Computed properties of CuIn4AlS8 (P-42m)

CuIn4AlS8 was modelled from CuIn4AlSe8 (P-42m; itself a constructed crystal) by replacing Se by S.

The geometry is from HSE06 (our DFT code, 420 eV cutoff) under symmetry constraints. Values from r2SCAN (our DFT code) and the hybrid HISS+SOC (our DFT code) follow a separate relaxation.

Computing times, on virtual CPUs of a shared AMD EPYC server
Method | k-points | One run
HSE06 (our DFT code) | 5×5×3 | 69 s on 4 CPUs
r2SCAN (our DFT code) | 5×5×3 | 50 s on 1 CPU
r2SCAN+D3(BJ)-ATM (our DFT code) | 5×5×3 | 32 s on 1 CPU
TASK (GPAW) | 5×5×3 | not given
HISS+SOC (our DFT code) | 3×3×2 | 3 min on 4 CPUs
One run is the wall time to compute the 14-atom cell from scratch, at fixed geometry with those k-points, plus any analysis of its bands, orbitals and charges, which differs between methods. Semilocal runs correct the energies, forces and stresses of HISS+SOC (our DFT code) for a coarse k-mesh, and a single run's time leaves them out.

The formation energy's elemental references include the S8 molecule. HISS is a doubly range-separated hybrid on PBE, with exact exchange only at middle range.

Property | Method and value
Band gap (eV) | HSE06 gives 1.73, r2SCAN gives 0.88, HISS+SOC gives 2.34
Formation energy (eV/atom) | HSE06 gives −0.752, r2SCAN gives −0.816
Volume per atom (Å³) | HSE06 gives 24.46, r2SCAN gives 24.21, HISS+SOC gives 24.01
Harmonic-mean electron mass (m_e) | r2SCAN gives 0.208, HISS+SOC gives 0.235

In HSE06 the gap is indirect.

At 0 K, HSE06 finds no imaginary vibration at the zone centre.

The crystal is tetragonal (P-42m). Its primitive cell in POSCAR format:
CuIn4AlS8
1.0
5.6265 0 0
0 5.6265 0
0 0 10.8184
Al Cu S In
1 1 8 4
Direct
0.5 0.5 0.5
0 0 0
0.2558 0.2558 0.3929
0.2558 0.7442 0.6071
0.7442 0.7442 0.3929
0.7442 0.2558 0.6071
0.2457 0.2457 0.8813
0.2457 0.7543 0.1187
0.7543 0.7543 0.8813
0.7543 0.2457 0.1187
0 0.5 0.2479
0.5 0 0.7521
0 0.5 0.7521
0.5 0 0.2479

Al has 4 S at 2.26 Å; In has 4 S at 2.43 to 2.53 Å; Cu has 4 S at 2.34 Å.